Relaxed surfaces of Ni3Cu (Pm-3m)

Miller indices refer to the conventional cell with roughly a = 3.5 Å. A slab's termination, or an adsorbate's site, needn't be the most stable one. Unless it was free, the lattice is the bulk crystal's, which may come from another functional.

A (111) slab (5 Cu and 15 Ni atoms, net moment 9.7 μB), relaxed in r2SCAN:
20
Lattice="4.9458 0 0 2.4729 4.2832 0 0 0 22.2164" pbc="T T F"
Cu 4.946 2.855 7.021
Ni 1.231 0.711 7.106
Ni 3.714 0.711 7.106
Ni 2.473 2.861 7.106
Cu 2.473 1.428 9.108
Ni 4.946 1.434 9.077
Ni 3.714 3.566 9.077
Ni 6.177 3.566 9.077
Cu 0 0 11.108
Ni 2.473 0 11.108
Ni 1.236 2.142 11.108
Ni 3.709 2.142 11.108
Ni 1.242 0.717 13.14
Ni 3.704 0.717 13.14
Ni 2.473 2.85 13.14
Cu 4.946 2.855 13.108
Ni 4.946 1.422 15.11
Ni 3.704 3.572 15.11
Ni 6.187 3.572 15.11
Cu 2.473 1.428 15.195

A (111) slab with F added as an adsorbate (15 Cu, 1 F and 45 Ni atoms, net moment 28.5 μB), relaxed in r2SCAN with the first 36 atoms held:
61
Lattice="7.4186 4.2832 0 0 8.5663 0 0 0 22.2164" pbc="T T F"
Cu 0 2.855 5.771
Cu 4.946 2.855 5.771
Cu 2.473 7.139 5.771
Ni 1.231 0.711 5.856
Ni 2.473 2.861 5.856
Ni 1.241 4.994 5.856
Ni 3.704 4.994 5.856
Ni 6.187 4.994 5.856
Ni 0 7.144 5.856
Ni 4.946 7.144 5.856
Ni 3.714 9.277 5.856
Ni 6.177 9.277 5.856
Ni 0 1.434 7.827
Ni 1.231 3.566 7.827
Ni 3.714 3.566 7.827
Ni 6.177 3.566 7.827
Ni 2.473 5.717 7.827
Ni 1.242 7.85 7.827
Ni 3.704 7.85 7.827
Ni 6.187 7.85 7.827
Ni 4.946 10 7.827
Cu 2.473 1.428 7.858
Cu 0 5.711 7.858
Cu 4.946 5.711 7.858
Cu 0 0 9.858
Ni 1.236 2.142 9.858
Ni 3.709 2.142 9.858
Ni 0 4.283 9.858
Cu 2.473 4.283 9.858
Ni 4.946 4.283 9.858
Ni 1.236 6.425 9.858
Ni 3.709 6.425 9.858
Ni 6.182 6.425 9.858
Ni 2.473 8.566 9.858
Cu 4.946 8.566 9.858
Ni 6.182 10.708 9.858
Ni 1.234 0.712 11.895
Cu 0 2.842 11.875
Ni 2.473 2.849 11.875
Cu 4.958 2.862 11.875
Ni 1.23 5 11.874
Ni 3.715 5 11.874
Ni 6.185 4.995 11.895
Ni 0 7.141 11.896
Cu 2.461 7.145 11.875
Ni 4.945 7.132 11.875
Ni 3.704 9.283 11.874
Ni 6.188 9.283 11.874
Ni 1.253 3.578 13.845
Ni 3.692 3.578 13.845
Ni 2.472 5.692 13.845
Ni 3.726 7.861 13.845
Ni 6.166 7.861 13.845
Ni 4.947 9.975 13.845
Ni 0 1.491 13.935
Ni 6.126 3.537 13.936
Cu 0 5.674 13.914
Cu 4.914 5.728 13.915
Ni 1.293 7.82 13.936
Cu 2.504 10.011 13.915
F 0 8.565 15.273

A (111) slab with F added as an adsorbate (15 Cu, 1 F and 45 Ni atoms, net moment 28.1 μB), relaxed in r2SCAN with the first 36 atoms held:
61
Lattice="7.4186 4.2832 0 0 8.5663 0 0 0 22.2164" pbc="T T F"
Cu 0 2.855 5.771
Cu 4.946 2.855 5.771
Cu 2.473 7.139 5.771
Ni 1.231 0.711 5.856
Ni 2.473 2.861 5.856
Ni 1.241 4.994 5.856
Ni 3.704 4.994 5.856
Ni 6.187 4.994 5.856
Ni 0 7.144 5.856
Ni 4.946 7.144 5.856
Ni 3.714 9.277 5.856
Ni 6.177 9.277 5.856
Ni 0 1.434 7.827
Ni 1.231 3.566 7.827
Ni 3.714 3.566 7.827
Ni 6.177 3.566 7.827
Ni 2.473 5.717 7.827
Ni 1.242 7.85 7.827
Ni 3.704 7.85 7.827
Ni 6.187 7.85 7.827
Ni 4.946 10 7.827
Cu 2.473 1.428 7.858
Cu 0 5.711 7.858
Cu 4.946 5.711 7.858
Cu 0 0 9.858
Ni 1.236 2.142 9.858
Ni 3.709 2.142 9.858
Ni 0 4.283 9.858
Cu 2.473 4.283 9.858
Ni 4.946 4.283 9.858
Ni 1.236 6.425 9.858
Ni 3.709 6.425 9.858
Ni 6.182 6.425 9.858
Ni 2.473 8.566 9.858
Cu 4.946 8.566 9.858
Ni 6.182 10.708 9.858
Cu 0.002 2.86 11.846
Cu 2.471 7.143 11.846
Ni 1.24 0.719 11.88
Ni 2.481 2.868 11.905
Cu 4.946 2.867 11.876
Ni 1.233 5.002 11.88
Ni 3.719 5.002 11.901
Ni 6.173 5.002 11.901
Ni 4.946 7.134 11.897
Ni 3.701 9.295 11.877
Ni 6.19 9.295 11.877
Ni 7.41 11.434 11.905
Ni 0.028 1.451 13.838
Ni 1.238 3.58 13.849
Ni 2.445 5.734 13.838
Ni 1.235 7.863 13.849
Ni 3.694 7.866 13.849
Ni 6.198 7.866 13.849
Ni 4.946 9.94 13.832
Ni 3.666 3.556 13.918
Cu 0.003 5.705 13.935
Cu 2.47 9.988 13.935
Ni 6.225 12.122 13.918
Cu 4.946 5.78 13.961
F 4.946 4.084 15.333

A (111) slab with F added as an adsorbate (15 Cu, 1 F and 45 Ni atoms, net moment 28.2 μB), relaxed in r2SCAN with the first 36 atoms held:
61
Lattice="7.4186 4.2832 0 0 8.5663 0 0 0 22.2164" pbc="T T F"
Cu 0 2.855 5.771
Cu 4.946 2.855 5.771
Cu 2.473 7.139 5.771
Ni 1.231 0.711 5.856
Ni 2.473 2.861 5.856
Ni 1.241 4.994 5.856
Ni 3.704 4.994 5.856
Ni 6.187 4.994 5.856
Ni 0 7.144 5.856
Ni 4.946 7.144 5.856
Ni 3.714 9.277 5.856
Ni 6.177 9.277 5.856
Ni 0 1.434 7.827
Ni 1.231 3.566 7.827
Ni 3.714 3.566 7.827
Ni 6.177 3.566 7.827
Ni 2.473 5.717 7.827
Ni 1.242 7.85 7.827
Ni 3.704 7.85 7.827
Ni 6.187 7.85 7.827
Ni 4.946 10 7.827
Cu 2.473 1.428 7.858
Cu 0 5.711 7.858
Cu 4.946 5.711 7.858
Cu 0 0 9.858
Ni 1.236 2.142 9.858
Ni 3.709 2.142 9.858
Ni 0 4.283 9.858
Cu 2.473 4.283 9.858
Ni 4.946 4.283 9.858
Ni 1.236 6.425 9.858
Ni 3.709 6.425 9.858
Ni 6.182 6.425 9.858
Ni 2.473 8.566 9.858
Cu 4.946 8.566 9.858
Ni 6.182 10.708 9.858
Cu 0 2.855 11.849
Cu 2.473 7.139 11.849
Ni 1.238 0.715 11.878
Ni 2.475 2.854 11.892
Cu 4.946 2.855 11.876
Ni 1.235 4.998 11.878
Ni 3.712 4.996 11.892
Ni 6.18 4.996 11.892
Ni 4.946 7.137 11.878
Ni 3.709 9.283 11.892
Ni 6.182 9.283 11.892
Ni 7.416 11.42 11.892
Ni 0.001 1.433 13.849
Ni 1.232 3.568 13.849
Ni 2.472 5.716 13.849
Ni 3.705 7.849 13.849
Ni 6.186 7.849 13.849
Ni 1.241 7.851 13.849
Cu 2.449 1.414 13.919
Ni 3.683 3.584 13.916
Ni 6.208 3.584 13.916
Cu 0.023 5.697 13.919
Cu 4.946 5.738 13.919
Ni 4.946 9.964 13.916
F 4.946 2.855 15.334
